Relaxed crystal structures

NaMoRe2O6 (P63/mcm), relaxed in r2SCAN:
{"group": "P6_3/mcm", "cell": {"a": 4.76, "c": 12.659}, "sites": [["Na", "2a", 0, 0, 0.25], ["Mo", "2b", 0, 0, 0], ["Re", "4d", "1/3", "2/3", 0], ["O", "12k", 0.3366, 0, 0.1041]]}

NaMoRe2O6 (P-1), relaxed in r2SCAN:
{"group": "P-1", "cell": {"a": 9.813, "b": 9.917, "c": 6.362, "alpha": 81.73, "beta": 74.47, "gamma": 59.11}, "sites": [["Na", "1b", 0, 0, 0.5], ["Na", "1f", 0.5, 0, 0.5], ["Na", "1g", 0, 0.5, 0.5], ["Na", "1h", 0.5, 0.5, 0.5], ["Re", "2i", 0.0697, 0.8527, 0.0022], ["Re", "2i", 0.4016, 0.1874, 0.0016], ["Re", "2i", 0.7357, 0.5195, 0.0034], ["Re", "2i", 0.2381, 0.9851, -0.0106], ["Mo", "2i", 0.5712, 0.317, -0.0089], ["Mo", "2i", 0.9047, 0.6507, -0.0089], ["O", "2i", 0.881, 0.0057, 0.2346], ["O", "2i", 0.2175, 0.3392, 0.234], ["O", "2i", 0.5505, 0.6719, 0.2357], ["O", "2i", 0.2051, 0.8299, 0.2145], ["O", "2i", 0.5417, 0.1575, 0.2129], ["O", "2i", 0.8748, 0.4937, 0.2156], ["O", "2i", 0.0557, 0.1645, 0.1875], ["O", "2i", 0.3915, 0.5029, 0.1843], ["O", "2i", 0.7204, 0.842, 0.1858], ["O", "2i", 0.3842, -0.0025, 0.1569], ["O", "2i", 0.7216, 0.3292, 0.1595], ["O", "2i", 0.0543, 0.6653, 0.1581]]}

NaMoRe2O6 (P-1), relaxed in r2SCAN:
{"group": "P-1", "cell": {"a": 7.167, "b": 7.286, "c": 5.653, "alpha": 113.38, "beta": 112.39, "gamma": 61.26}, "sites": [["Na", "2i", 0.0246, 0.477, 0.2494], ["Mo", "2i", 0.497, 0.4964, 0.7719], ["Re", "2i", 0.004, 0.0012, 0.2811], ["Re", "2i", 0.4913, 0.0075, 0.1975], ["O", "2i", 0.1702, 0.0683, 0.1134], ["O", "2i", 0.1865, 0.0887, 0.6405], ["O", "2i", 0.199, 0.6959, 0.6957], ["O", "2i", 0.2019, 0.6963, 0.2024], ["O", "2i", 0.4238, 0.3084, 0.8694], ["O", "2i", 0.4284, 0.3214, 0.3709]]}

NaMoRe2O6 (P-1), relaxed in r2SCAN:
{"group": "P-1", "cell": {"a": 12.199, "b": 7.038, "c": 5.63, "alpha": 78.2, "beta": 83.15, "gamma": 86.9}, "sites": [["Na", "2i", 0.2279, 0.5251, 0.9352], ["Na", "2i", 0.2349, 0.5154, 0.4439], ["Re", "2i", 0.2947, 0.0307, 0.0637], ["Mo", "2i", 0.2915, 0.0342, 0.5248], ["Re", "2i", 0.1125, 0.0065, 0.3246], ["Re", "2i", 0.1193, 0.0008, 0.8651], ["Re", "2i", 0.5118, 0.3388, 0.1442], ["Mo", "2i", 0.5095, 0.35, 0.6764], ["O", "2i", 0.2166, 0.2313, 0.2546], ["O", "2i", 0.2311, 0.2154, 0.7702], ["O", "2i", 0.1836, 0.8023, 0.1384], ["O", "2i", 0.1717, 0.8218, 0.6209], ["O", "2i", 0.3785, 0.8737, 0.3092], ["O", "2i", 0.3709, 0.8848, 0.8192], ["O", "2i", 0.4185, 0.1996, 0.976], ["O", "2i", 0.4274, 0.2113, 0.4589], ["O", "2i", 0.0212, 0.1668, 0.0688], ["O", "2i", 0.033, 0.1406, 0.5876], ["O", "2i", 0.6142, 0.4403, 0.3531], ["O", "2i", 0.6201, 0.4686, 0.8571]]}

NaMoRe2O6 (P-1), no spin, relaxed in r2SCAN:
{"group": "P-1", "cell": {"a": 12.146, "b": 7.056, "c": 5.619, "alpha": 78.19, "beta": 83.37, "gamma": 87.18}, "sites": [["Na", "2i", 0.231, 0.524, 0.9391], ["Na", "2i", 0.2303, 0.5192, 0.4376], ["Re", "2i", 0.2988, 0.0372, 0.045], ["Re", "2i", 0.2897, 0.0384, 0.541], ["Re", "2i", 0.1152, 0.0091, 0.3249], ["Re", "2i", 0.1184, 0.0054, 0.8646], ["Mo", "2i", 0.5124, 0.3516, 0.1697], ["Mo", "2i", 0.5113, 0.3459, 0.6446], ["O", "2i", 0.2187, 0.2333, 0.2558], ["O", "2i", 0.2208, 0.2306, 0.7676], ["O", "2i", 0.1865, 0.8092, 0.1315], ["O", "2i", 0.1715, 0.8245, 0.6258], ["O", "2i", 0.3739, 0.8823, 0.32], ["O", "2i", 0.3725, 0.8832, 0.8069], ["O", "2i", 0.4238, 0.2076, 0.9691], ["O", "2i", 0.4158, 0.2067, 0.4665], ["O", "2i", 0.0207, 0.1662, 0.0697], ["O", "2i", 0.0304, 0.1415, 0.5873], ["O", "2i", 0.6222, 0.4599, 0.3544], ["O", "2i", 0.6159, 0.4434, 0.8545]]}

NaMoRe2O6 (P-1), relaxed in r2SCAN:
{"group": "P-1", "cell": {"a": 16.854, "b": 5.724, "c": 7.074, "alpha": 61.81, "beta": 66.07, "gamma": 60.06}, "sites": [["Na", "2i", 0.1311, 0.9143, 0.4973], ["Na", "2i", 0.3638, 0.0708, 0.4867], ["Re", "2i", 0.0708, 0.7714, 0.0114], ["Re", "2i", 0.4049, 0.7746, 0.0035], ["Re", "2i", 0.7382, 0.7745, 0.0059], ["Mo", "2i", 0.0856, 0.2098, -0.0149], ["Mo", "2i", 0.4199, 0.2113, -0.0214], ["Re", "2i", 0.7511, 0.2096, -0.0065], ["O", "2i", 0.9476, 0.8456, 0.2382], ["O", "2i", 0.2811, 0.8337, 0.2349], ["O", "2i", 0.616, 0.8387, 0.2414], ["O", "2i", 0.1201, 0.8081, 0.2157], ["O", "2i", 0.4474, 0.8146, 0.2167], ["O", "2i", 0.7823, 0.8066, 0.2207], ["O", "2i", 0.9552, 0.3425, 0.183], ["O", "2i", 0.2889, 0.3534, 0.1783], ["O", "2i", 0.6217, 0.3385, 0.1911], ["O", "2i", 0.1246, 0.3345, 0.1603], ["O", "2i", 0.4577, 0.3377, 0.1555], ["O", "2i", 0.7901, 0.338, 0.158]]}

NaMoRe2O6 (P-1), relaxed in r2SCAN:
{"group": "P-1", "cell": {"a": 16.968, "b": 7.079, "c": 5.651, "alpha": 78.04, "beta": 85.98, "gamma": 88.67}, "sites": [["Na", "1e", 0.5, 0.5, 0], ["Na", "1h", 0.5, 0.5, 0.5], ["Na", "2i", 0.1014, 0.589, 0.8125], ["Na", "2i", 0.1066, 0.4927, 0.3421], ["Mo", "2i", -0.0009, 0.0027, 0.2175], ["Re", "2i", 0.1363, 0.0277, 0.976], ["Re", "2i", 0.1505, 0.0366, 0.4217], ["Re", "2i", 0.2982, 0.3485, 0.061], ["Re", "2i", 0.2995, 0.3498, 0.6029], ["Re", "2i", 0.2821, 0.6666, 0.7743], ["Mo", "2i", 0.2825, 0.6509, 0.2429], ["Re", "2i", 0.5642, 0.0152, 0.0896], ["Mo", "2i", 0.5624, 0.0193, 0.6226], ["O", "2i", 0.0849, 0.2187, 0.1717], ["O", "2i", 0.0936, 0.1889, 0.664], ["O", "2i", 0.0549, 0.8004, 0.0503], ["O", "2i", 0.0562, 0.8552, 0.5222], ["O", "2i", 0.2008, 0.8671, 0.2196], ["O", "2i", 0.1943, 0.8825, 0.73], ["O", "2i", 0.2302, 0.2031, 0.8887], ["O", "2i", 0.2409, 0.2196, 0.3774], ["O", "2i", 0.3704, 0.4471, 0.2888], ["O", "2i", 0.3761, 0.4778, 0.7877], ["O", "2i", 0.2033, 0.534, 0.0483], ["O", "2i", 0.2096, 0.552, 0.5597], ["O", "2i", 0.5202, 0.1952, 0.3116], ["O", "2i", 0.5123, 0.2133, 0.8255], ["O", "2i", 0.6216, 0.8718, 0.3732], ["O", "2i", 0.6274, 0.8638, 0.8872], ["O", "2i", 0.6553, 0.1925, 0.0375], ["O", "2i", 0.6631, 0.2056, 0.5371]]}

NaMoRe2O6 (P-1), no spin, relaxed in r2SCAN:
{"group": "P-1", "cell": {"a": 12.26, "b": 6.95, "c": 5.632, "alpha": 78.08, "beta": 83.16, "gamma": 87.25}, "sites": [["Na", "2i", 0.2187, 0.5251, 0.9371], ["Na", "2i", 0.2226, 0.5151, 0.4435], ["Re", "2i", 0.2926, 0.0269, 0.0637], ["Mo", "2i", 0.2896, 0.03, 0.5261], ["Mo", "2i", 0.1121, 0.0048, 0.3255], ["Re", "2i", 0.1186, -0.0007, 0.8625], ["Re", "2i", 0.5148, 0.3375, 0.1426], ["Re", "2i", 0.5119, 0.3481, 0.6776], ["O", "2i", 0.2196, 0.2318, 0.2531], ["O", "2i", 0.2329, 0.2153, 0.7686], ["O", "2i", 0.185, 0.7984, 0.1352], ["O", "2i", 0.1734, 0.8137, 0.625], ["O", "2i", 0.3793, 0.8676, 0.3078], ["O", "2i", 0.3717, 0.8773, 0.821], ["O", "2i", 0.4237, 0.1979, 0.9734], ["O", "2i", 0.4357, 0.2124, 0.4623], ["O", "2i", 0.0202, 0.1673, 0.0658], ["O", "2i", 0.0344, 0.1444, 0.5899], ["O", "2i", 0.613, 0.4453, 0.3571], ["O", "2i", 0.6199, 0.4724, 0.8532]]}

NaMoRe2O6 (P-1), no spin, relaxed in r2SCAN:
{"group": "P-1", "cell": {"a": 7.255, "b": 7.249, "c": 16.864, "alpha": 78.72, "beta": 78.82, "gamma": 88.09}, "sites": [["Na", "2i", 0.091, 0.6265, -0.0267], ["Na", "2i", 0.0927, 0.6331, 0.4864], ["Na", "2i", 0.0107, 0.5091, 0.1716], ["Na", "2i", 0.0031, 0.4954, 0.3334], ["Re", "2i", 0.1555, 0.015, 0.0221], ["Re", "2i", 0.1537, 0.0174, 0.354], ["Re", "2i", 0.1546, 0.0159, 0.6891], ["Mo", "2i", 0.15, 0.0168, 0.2011], ["Mo", "2i", 0.1524, 0.0209, 0.5334], ["Re", "2i", 0.1539, 0.0237, 0.8654], ["Re", "2i", 0.5098, 0.3442, 0.0479], ["Re", "2i", 0.5163, 0.3444, 0.38], ["Re", "2i", 0.5137, 0.3443, 0.7146], ["Re", "2i", 0.52, 0.351, 0.2249], ["Mo", "2i", 0.5162, 0.3509, 0.5589], ["Mo", "2i", 0.5227, 0.35, 0.8911], ["O", "2i", 0.051, 0.1848, 0.1046], ["O", "2i", 0.0296, 0.2078, 0.2735], ["O", "2i", 0.05, 0.1897, 0.434], ["O", "2i", 0.0325, 0.2078, 0.6105], ["O", "2i", 0.0488, 0.1918, 0.7709], ["O", "2i", 0.0344, 0.2093, 0.9383], ["O", "2i", 0.2837, 0.8773, 0.1084], ["O", "2i", 0.3038, 0.8652, 0.2785], ["O", "2i", 0.2847, 0.8796, 0.4424], ["O", "2i", 0.3026, 0.8657, 0.6134], ["O", "2i", 0.2852, 0.8774, 0.7796], ["O", "2i", 0.3015, 0.8645, 0.9456], ["O", "2i", 0.3637, 0.1969, 0.9923], ["O", "2i", 0.3803, 0.2161, 0.1605], ["O", "2i", 0.3668, 0.1981, 0.3251], ["O", "2i", 0.3812, 0.2163, 0.4912], ["O", "2i", 0.3651, 0.1972, 0.6608], ["O", "2i", 0.3766, 0.2102, 0.8275], ["O", "2i", 0.6842, 0.4526, 0.1128], ["O", "2i", 0.7083, 0.471, 0.2778], ["O", "2i", 0.6896, 0.4495, 0.4427], ["O", "2i", 0.7055, 0.4714, 0.6139], ["O", "2i", 0.6914, 0.4551, 0.7762], ["O", "2i", 0.7081, 0.4712, 0.947]]}

NaMoRe2O6 (P1), relaxed in r2SCAN:
{"group": "P1", "cell": {"a": 12.226, "b": 6.984, "c": 5.631, "alpha": 78.16, "beta": 83.18, "gamma": 87.15}, "sites": [["Na", "1a", 0.224, 0.529, 0.936], ["Na", "1a", 0.7746, 0.471, 0.0644], ["Na", "1a", 0.227, 0.5179, 0.4414], ["Na", "1a", 0.7726, 0.4847, 0.5579], ["Re", "1a", 0.2941, 0.0311, 0.0621], ["Re", "1a", 0.7079, 0.9744, 0.9343], ["Mo", "1a", 0.2912, 0.0346, 0.5255], ["Re", "1a", 0.7091, 0.9702, 0.4732], ["Mo", "1a", 0.1136, 0.0066, 0.3251], ["Mo", "1a", 0.8888, 0.9956, 0.6738], ["Re", "1a", 0.1197, 0.0013, 0.8624], ["Re", "1a", 0.8816, 0.0019, 0.1369], ["Mo", "1a", 0.5134, 0.3428, 0.1426], ["Re", "1a", 0.4876, 0.6653, 0.857], ["Re", "1a", 0.511, 0.354, 0.6732], ["Re", "1a", 0.4905, 0.6566, 0.3212], ["O", "1a", 0.2194, 0.2344, 0.2529], ["O", "1a", 0.7796, 0.7706, 0.7438], ["O", "1a", 0.2318, 0.2178, 0.7686], ["O", "1a", 0.7663, 0.7888, 0.2329], ["O", "1a", 0.1862, 0.802, 0.1344], ["O", "1a", 0.8159, 0.2016, 0.863], ["O", "1a", 0.1748, 0.8174, 0.6241], ["O", "1a", 0.8252, 0.185, 0.3755], ["O", "1a", 0.382, 0.8754, 0.3057], ["O", "1a", 0.6227, 0.1339, 0.6884], ["O", "1a", 0.3731, 0.883, 0.8197], ["O", "1a", 0.6336, 0.1162, 0.185], ["O", "1a", 0.4224, 0.204, 0.9698], ["O", "1a", 0.5786, 0.8054, 0.0249], ["O", "1a", 0.4324, 0.2163, 0.466], ["O", "1a", 0.5717, 0.7939, 0.5374], ["O", "1a", 0.0182, 0.1666, 0.0666], ["O", "1a", 0.9782, 0.8344, 0.9347], ["O", "1a", 0.0327, 0.1441, 0.591], ["O", "1a", 0.9646, 0.857, 0.4098], ["O", "1a", 0.6152, 0.4504, 0.3575], ["O", "1a", 0.3883, 0.5618, 0.6407], ["O", "1a", 0.6209, 0.4745, 0.8516], ["O", "1a", 0.381, 0.5363, 0.1455]]}

NaMoRe2O6 (P-1), relaxed in r2SCAN+rVV10:
{"group": "P-1", "cell": {"a": 12.175, "b": 6.973, "c": 5.617, "alpha": 78.27, "beta": 83.22, "gamma": 87.22}, "sites": [["Na", "2i", 0.2285, 0.5315, 0.935], ["Na", "2i", 0.2296, 0.5183, 0.441], ["Re", "2i", 0.2932, 0.0297, 0.0644], ["Re", "2i", 0.2918, 0.0344, 0.5268], ["Mo", "2i", 0.1122, 0.0061, 0.3261], ["Re", "2i", 0.1191, 0.0002, 0.863], ["Mo", "2i", 0.5119, 0.3403, 0.143], ["Re", "2i", 0.5092, 0.3485, 0.6742], ["O", "2i", 0.2202, 0.2333, 0.2559], ["O", "2i", 0.2325, 0.2154, 0.7673], ["O", "2i", 0.1846, 0.8006, 0.1364], ["O", "2i", 0.1749, 0.8169, 0.6241], ["O", "2i", 0.3788, 0.8724, 0.3108], ["O", "2i", 0.3669, 0.8877, 0.8141], ["O", "2i", 0.4212, 0.198, 0.972], ["O", "2i", 0.4252, 0.2078, 0.4662], ["O", "2i", 0.0201, 0.1668, 0.066], ["O", "2i", 0.0338, 0.1448, 0.5908], ["O", "2i", 0.6145, 0.4453, 0.3591], ["O", "2i", 0.6203, 0.4674, 0.8515]]}

NaMoRe2O6 (P-1), relaxed in r2SCAN+rVV10:
{"group": "P-1", "cell": {"a": 16.81, "b": 5.711, "c": 6.994, "alpha": 60.99, "beta": 65.99, "gamma": 60.07}, "sites": [["Na", "2i", 0.133, 0.9105, 0.4977], ["Na", "2i", 0.3636, 0.076, 0.4849], ["Re", "2i", 0.0709, 0.7712, 0.0115], ["Re", "2i", 0.4051, 0.7748, 0.0028], ["Re", "2i", 0.7381, 0.7735, 0.0076], ["Mo", "2i", 0.0857, 0.2108, -0.016], ["Mo", "2i", 0.42, 0.2123, -0.0227], ["Re", "2i", 0.7511, 0.2092, -0.0051], ["O", "2i", 0.9482, 0.8398, 0.243], ["O", "2i", 0.2816, 0.8285, 0.238], ["O", "2i", 0.616, 0.8326, 0.2471], ["O", "2i", 0.1208, 0.8029, 0.2189], ["O", "2i", 0.4475, 0.8099, 0.2207], ["O", "2i", 0.7827, 0.8, 0.2266], ["O", "2i", 0.9558, 0.3383, 0.1863], ["O", "2i", 0.289, 0.3504, 0.1802], ["O", "2i", 0.6216, 0.3348, 0.1955], ["O", "2i", 0.125, 0.3311, 0.1626], ["O", "2i", 0.4577, 0.3344, 0.1587], ["O", "2i", 0.7903, 0.3333, 0.1632]]}

NaMoRe2O6 (P-1), relaxed in r2SCAN:
{"group": "P-1", "cell": {"a": 5.66, "b": 7.126, "c": 12.019, "alpha": 103.48, "beta": 90.27, "gamma": 101.32}, "sites": [["Na", "2i", 0.038, 0.1727, 0.4003], ["Na", "2i", 0.4582, 0.837, 0.6053], ["Mo", "2i", 0.1666, 0.5914, 0.3239], ["Mo", "2i", 0.3695, 0.4085, 0.6732], ["Re", "2i", 0.0592, 0.1455, 0.8814], ["Re", "2i", 0.2082, 0.8403, 0.9126], ["Re", "2i", 0.2859, 0.1529, 0.0877], ["Re", "2i", 0.4868, 0.8567, 0.115], ["O", "2i", 0.0845, 0.317, 0.7654], ["O", "2i", 0.0844, 0.3349, 0.1735], ["O", "2i", 0.1373, 0.5561, 0.6284], ["O", "2i", 0.1715, 0.6899, 0.0351], ["O", "2i", 0.2022, 0.7944, 0.4382], ["O", "2i", 0.2429, 0.967, 0.7723], ["O", "2i", 0.2524, 0.0031, 0.2135], ["O", "2i", 0.3036, 0.2037, 0.5601], ["O", "2i", 0.3319, 0.3337, 0.9777], ["O", "2i", 0.356, 0.4207, 0.3775], ["O", "2i", 0.4181, 0.6679, 0.8276], ["O", "2i", 0.4279, 0.6893, 0.2284]]}
